Relaxed structures from a DFT study of these cases:
- Ga on Ru's site in RuAl (Pm-3m)
- Ga on Al's site in RuAl (Pm-3m)

They can include metastable forms and reference structures, such as a clean host or a free molecule. Learned potentials proposed many of the starting structures, and made any amorphous part.

A periodic cell (Al108GaRu107), relaxed in r2SCAN:
216
Lattice="8.9509 8.9509 8.9509 -8.9509 8.9509 -8.9509 -8.9509 -8.9509 8.9509" pbc="T T T"
Al -7.383 7.383 -7.383
Ru -8.951 5.962 -5.962
Ru -5.962 8.951 -5.962
Ru -5.943 5.943 -5.943
Al -10.439 4.469 -4.469
Al -7.463 4.469 -4.469
Al -4.475 4.475 -4.475
Al -7.464 7.464 -4.485
Al -4.469 7.463 -4.469
Al -4.469 10.439 -4.469
Ru -11.934 2.98 -2.98
Ru -8.951 2.979 -2.979
Ru -5.968 2.98 -2.98
Ru -3.008 3.008 -3.008
Ru -8.951 5.968 -2.983
Ru -5.971 5.971 -2.983
Ru -2.98 5.968 -2.98
Ru -5.968 8.951 -2.983
Ru -2.979 8.951 -2.979
Ru -2.98 11.934 -2.98
Al -1.568 1.568 -1.568
Al -13.436 1.487 -1.487
Al -10.445 1.487 -1.487
Al -7.457 1.487 -1.487
Al -4.466 1.487 -1.487
Al -10.443 4.475 -1.492
Al -7.459 4.475 -1.492
Al -4.482 4.482 -1.488
Al -1.487 4.466 -1.487
Al -7.464 7.464 -1.494
Al -4.475 7.459 -1.492
Al -1.487 7.457 -1.487
Al -4.475 10.443 -1.492
Al -1.487 10.445 -1.487
Al -1.487 13.436 -1.487
Ru -15.01 0 0
Ru -11.945 0 0
Ru -8.951 0 0
Ru -5.956 0 0
Ru -2.892 0 0
Ga 0 0 0
Ru 0 2.892 0
Ru -11.933 2.983 0
Ru -8.951 2.986 0
Ru -5.968 2.983 0
Ru -2.988 2.988 0
Ru -8.951 5.965 0
Ru -5.972 5.972 0
Ru -2.983 5.968 0
Ru 0 5.956 0
Ru -5.965 8.951 0
Ru -2.986 8.951 0
Ru 0 8.951 0
Ru -2.983 11.933 0
Ru 0 11.945 0
Ru 0 15.01 0
Al -13.436 -1.487 1.487
Al -10.445 -1.487 1.487
Al -7.457 -1.487 1.487
Al -4.466 -1.487 1.487
Al -13.436 1.487 1.487
Al -10.445 1.487 1.487
Al -7.457 1.487 1.487
Al -4.466 1.487 1.487
Al -10.443 4.475 1.492
Al -7.459 4.475 1.492
Al -4.482 4.482 1.488
Al -1.487 4.466 1.487
Al 1.487 4.466 1.487
Al -7.464 7.464 1.494
Al -4.475 7.459 1.492
Al -1.487 7.457 1.487
Al 1.487 7.457 1.487
Al -4.475 10.443 1.492
Al -1.487 10.445 1.487
Al 1.487 10.445 1.487
Al -1.487 13.436 1.487
Al 1.487 13.436 1.487
Al -1.568 -1.568 1.568
Al -1.568 1.568 1.568
Al 1.568 1.568 1.568
Ru 0 0 2.892
Ru -11.934 -2.98 2.98
Ru -8.951 -2.979 2.979
Ru -5.968 -2.98 2.98
Ru -3.008 -3.008 3.008
Ru -11.933 0 2.983
Ru -8.951 0 2.986
Ru -5.968 0 2.983
Ru -2.988 0 2.988
Ru -11.934 2.98 2.98
Ru -8.951 2.979 2.979
Ru -5.968 2.98 2.98
Ru -3.008 3.008 3.008
Ru 0 2.988 2.988
Ru 3.008 3.008 3.008
Ru -8.951 5.968 2.983
Ru -5.971 5.971 2.983
Ru -2.98 5.968 2.98
Ru 0 5.968 2.983
Ru 2.98 5.968 2.98
Ru -5.968 8.951 2.983
Ru -2.979 8.951 2.979
Ru 0 8.951 2.986
Ru 2.979 8.951 2.979
Ru -2.98 11.934 2.98
Ru 0 11.933 2.983
Ru 2.98 11.934 2.98
Al -10.439 -4.469 4.469
Al -7.463 -4.469 4.469
Al -4.475 -4.475 4.475
Al -10.443 -1.492 4.475
Al -7.459 -1.492 4.475
Al -4.482 -1.488 4.482
Al -1.487 -1.487 4.466
Al -10.443 1.492 4.475
Al -7.459 1.492 4.475
Al -4.482 1.488 4.482
Al -1.487 1.487 4.466
Al 1.487 1.487 4.466
Al -10.439 4.469 4.469
Al -7.463 4.469 4.469
Al -4.475 4.475 4.475
Al -1.488 4.482 4.482
Al 1.488 4.482 4.482
Al 4.475 4.475 4.475
Al -7.464 7.464 4.485
Al -4.469 7.463 4.469
Al -1.492 7.459 4.475
Al 1.492 7.459 4.475
Al 4.469 7.463 4.469
Al -4.469 10.439 4.469
Al -1.492 10.443 4.475
Al 1.492 10.443 4.475
Al 4.469 10.439 4.469
Ru -5.943 -5.943 5.943
Ru -5.943 5.943 5.943
Ru 5.943 5.943 5.943
Ru -8.951 -5.962 5.962
Ru -8.951 -2.983 5.968
Ru -5.971 -2.983 5.971
Ru -2.98 -2.98 5.968
Ru -8.951 0 5.965
Ru -5.972 0 5.972
Ru -2.983 0 5.968
Ru 0 0 5.956
Ru -8.951 2.983 5.968
Ru -5.971 2.983 5.971
Ru -2.98 2.98 5.968
Ru 0 2.983 5.968
Ru 2.98 2.98 5.968
Ru -8.951 5.962 5.962
Ru -2.983 5.971 5.971
Ru 0 5.972 5.972
Ru 2.983 5.971 5.971
Ru -5.962 8.951 5.962
Ru -2.983 8.951 5.968
Ru 0 8.951 5.965
Ru 2.983 8.951 5.968
Ru 5.962 8.951 5.962
Al -7.383 -7.383 7.383
Al -7.383 7.383 7.383
Al 7.383 7.383 7.383
Al -7.464 -4.485 7.464
Al -4.469 -4.469 7.463
Al -7.464 -1.494 7.464
Al -4.475 -1.492 7.459
Al -1.487 -1.487 7.457
Al -7.464 1.494 7.464
Al -4.475 1.492 7.459
Al -1.487 1.487 7.457
Al 1.487 1.487 7.457
Al -7.464 4.485 7.464
Al -4.469 4.469 7.463
Al -1.492 4.475 7.459
Al 1.492 4.475 7.459
Al 4.469 4.469 7.463
Al -4.485 7.464 7.464
Al -1.494 7.464 7.464
Al 1.494 7.464 7.464
Al 4.485 7.464 7.464
Ru -5.962 -5.962 8.951
Ru -5.968 -2.983 8.951
Ru -2.979 -2.979 8.951
Ru -5.965 0 8.951
Ru -2.986 0 8.951
Ru 0 0 8.951
Ru -5.968 2.983 8.951
Ru -2.979 2.979 8.951
Ru 0 2.986 8.951
Ru 2.979 2.979 8.951
Ru -5.962 5.962 8.951
Ru -2.983 5.968 8.951
Ru 0 5.965 8.951
Ru 2.983 5.968 8.951
Ru 5.962 5.962 8.951
Al -4.469 -4.469 10.439
Al -4.475 -1.492 10.443
Al -1.487 -1.487 10.445
Al -4.475 1.492 10.443
Al -1.487 1.487 10.445
Al 1.487 1.487 10.445
Al -4.469 4.469 10.439
Al -1.492 4.475 10.443
Al 1.492 4.475 10.443
Al 4.469 4.469 10.439
Ru -2.98 -2.98 11.934
Ru -2.983 0 11.933
Ru 0 0 11.945
Ru -2.98 2.98 11.934
Ru 0 2.983 11.933
Ru 2.98 2.98 11.934
Al -1.487 -1.487 13.436
Al -1.487 1.487 13.436
Al 1.487 1.487 13.436
Ru 0 0 15.01

A periodic cell (Al107GaRu108), relaxed in r2SCAN:
216
Lattice="8.9509 8.9509 8.9509 -8.9509 8.9509 -8.9509 -8.9509 -8.9509 8.9509" pbc="T T T"
Ru -8.953 5.966 -5.965
Ru -5.965 5.966 -5.965
Ru -5.971 8.955 -5.971
Al -10.444 4.475 -4.475
Al -7.459 4.475 -4.476
Al -4.475 4.475 -4.475
Al -7.459 7.46 -4.477
Al -4.476 7.46 -4.476
Al -4.477 10.443 -4.477
Ru -11.935 2.983 -2.983
Ru -8.951 2.983 -2.984
Ru -5.968 2.983 -2.984
Ru -2.983 2.983 -2.983
Ru -8.95 5.967 -2.984
Ru -5.968 5.967 -2.984
Ru -2.984 5.967 -2.984
Ru -5.965 8.949 -2.983
Ru -2.984 8.951 -2.984
Ru -2.984 11.934 -2.984
Al -13.428 1.492 -1.491
Al -10.442 1.492 -1.492
Al -7.459 1.492 -1.491
Al -4.476 1.492 -1.492
Al -1.491 1.492 -1.491
Al -10.442 4.476 -1.493
Al -7.459 4.475 -1.492
Al -4.476 4.476 -1.493
Al -1.491 4.474 -1.491
Al -7.459 7.459 -1.491
Al -4.475 7.458 -1.491
Al -1.493 7.46 -1.493
Al -4.476 10.443 -1.491
Al -1.492 10.443 -1.492
Al -1.493 13.426 -1.493
Ru -14.922 0.004 0.004
Ru -8.951 0 0
Ru -5.967 0 0
Ru 0.004 0.004 0.004
Ru -11.933 2.986 -0.002
Ru -8.951 2.984 0
Ru -5.967 2.984 0
Ru -2.985 2.986 -0.002
Ru 0.004 2.98 0.004
Ru -8.951 5.967 0
Ru -5.968 5.967 0
Ru -2.983 5.967 0
Ru -0.002 5.968 -0.002
Ru -5.967 8.951 -0.001
Ru -2.984 8.951 0
Ru 0 8.95 0
Ru -2.984 11.934 0
Ru 0 11.935 0
Ru -0.002 14.917 -0.002
Al -13.428 -1.491 1.492
Al -10.442 -1.492 1.492
Al -7.459 -1.491 1.492
Al -4.476 -1.492 1.492
Al -1.491 -1.491 1.492
Al -13.408 1.492 1.492
Al -10.443 1.492 1.492
Al -7.459 1.492 1.492
Al -4.475 1.492 1.492
Al -1.51 1.492 1.492
Ga 1.492 1.492 1.492
Al -10.442 4.475 1.492
Al -7.459 4.475 1.492
Al -4.476 4.475 1.492
Al -1.491 4.474 1.492
Al 1.492 4.494 1.492
Al -7.459 7.46 1.492
Al -4.476 7.459 1.492
Al -1.492 7.459 1.492
Al 1.492 7.458 1.492
Al -4.476 10.443 1.492
Al -1.491 10.443 1.492
Al 1.492 10.443 1.492
Al -1.492 13.426 1.492
Al 1.492 13.427 1.492
Al 1.492 16.392 1.492
Ru -11.935 -2.983 2.983
Ru -8.951 -2.984 2.983
Ru -5.968 -2.984 2.983
Ru -2.983 -2.983 2.983
Ru -11.933 -0.002 2.986
Ru -8.951 0 2.984
Ru -5.967 0 2.984
Ru -2.985 -0.002 2.986
Ru 0.004 0.004 2.98
Ru -11.933 2.986 2.986
Ru -8.951 2.984 2.984
Ru -5.967 2.984 2.984
Ru -2.985 2.986 2.986
Ru 0.004 2.98 2.98
Ru 2.98 2.98 2.98
Ru -8.951 5.967 2.983
Ru -5.968 5.967 2.983
Ru -2.983 5.967 2.983
Ru -0.002 5.968 2.986
Ru 2.986 5.968 2.986
Ru -5.967 8.951 2.984
Ru -2.984 8.951 2.983
Ru 0 8.95 2.984
Ru 2.984 8.95 2.984
Ru -2.984 11.934 2.983
Ru 0 11.935 2.984
Ru 2.984 11.935 2.984
Al -10.444 -4.475 4.475
Al -7.459 -4.476 4.475
Al -4.475 -4.475 4.475
Al -10.442 -1.493 4.476
Al -7.459 -1.492 4.475
Al -4.476 -1.493 4.476
Al -1.491 -1.491 4.474
Al -10.442 1.492 4.475
Al -7.459 1.492 4.475
Al -4.476 1.492 4.475
Al -1.491 1.492 4.474
Al 1.492 1.492 4.494
Al -10.442 4.476 4.476
Al -7.459 4.475 4.475
Al -4.476 4.476 4.476
Al -1.491 4.474 4.474
Al 1.492 4.474 4.474
Al 4.474 4.474 4.474
Al -7.459 7.459 4.475
Al -4.475 7.458 4.475
Al -1.493 7.46 4.476
Al 1.492 7.459 4.475
Al 4.476 7.46 4.476
Al -4.476 10.443 4.475
Al -1.492 10.443 4.475
Al 1.492 10.443 4.475
Al 4.475 10.443 4.475
Ru -8.953 -5.965 5.966
Ru -5.965 -5.965 5.966
Ru -8.95 -2.984 5.967
Ru -5.968 -2.984 5.967
Ru -2.984 -2.984 5.967
Ru -8.951 0 5.967
Ru -5.968 0 5.967
Ru -2.983 0 5.967
Ru -0.002 -0.002 5.968
Ru -8.951 2.983 5.967
Ru -5.968 2.983 5.967
Ru -2.983 2.983 5.967
Ru -0.002 2.986 5.968
Ru 2.986 2.986 5.968
Ru -8.95 5.967 5.967
Ru -5.968 5.967 5.967
Ru -2.984 5.967 5.967
Ru 0 5.967 5.967
Ru 2.983 5.967 5.967
Ru 5.967 5.967 5.967
Ru -5.965 8.949 5.966
Ru -2.984 8.951 5.967
Ru 0 8.951 5.967
Ru 2.983 8.951 5.967
Ru 5.967 8.951 5.967
Al -7.459 -4.477 7.46
Al -4.476 -4.476 7.46
Al -7.459 -1.491 7.459
Al -4.475 -1.491 7.458
Al -1.493 -1.493 7.46
Al -7.459 1.492 7.46
Al -4.476 1.492 7.459
Al -1.492 1.492 7.459
Al 1.492 1.492 7.458
Al -7.459 4.475 7.459
Al -4.475 4.475 7.458
Al -1.493 4.476 7.46
Al 1.492 4.475 7.459
Al 4.476 4.476 7.46
Al -7.459 7.46 7.46
Al -4.476 7.46 7.46
Al -1.491 7.458 7.458
Al 1.492 7.459 7.459
Al 4.475 7.458 7.458
Al 7.46 7.46 7.46
Ru -5.965 -2.983 8.949
Ru -5.965 5.966 8.949
Ru -2.983 8.949 8.949
Ru 5.966 8.949 8.949
Ru -5.971 -5.971 8.955
Ru -2.984 -2.984 8.951
Ru -5.967 -0.001 8.951
Ru -2.984 0 8.951
Ru 0 0 8.95
Ru -5.967 2.984 8.951
Ru -2.984 2.983 8.951
Ru 0 2.984 8.95
Ru 2.984 2.984 8.95
Ru -2.984 5.967 8.951
Ru 0 5.967 8.951
Ru 2.983 5.967 8.951
Ru 5.967 5.967 8.951
Al -4.477 -4.477 10.443
Al -4.476 -1.491 10.443
Al -1.492 -1.492 10.443
Al -4.476 1.492 10.443
Al -1.491 1.492 10.443
Al 1.492 1.492 10.443
Al -4.476 4.475 10.443
Al -1.492 4.475 10.443
Al 1.492 4.475 10.443
Al 4.475 4.475 10.443
Ru -2.984 -2.984 11.934
Ru -2.984 0 11.934
Ru 0 0 11.935
Ru -2.984 2.983 11.934
Ru 0 2.984 11.935
Ru 2.984 2.984 11.935
Al -1.493 -1.493 13.426
Al -1.492 1.492 13.426
Al 1.492 1.492 13.427
Ru -0.002 -0.002 14.917
Al 1.492 1.492 16.392
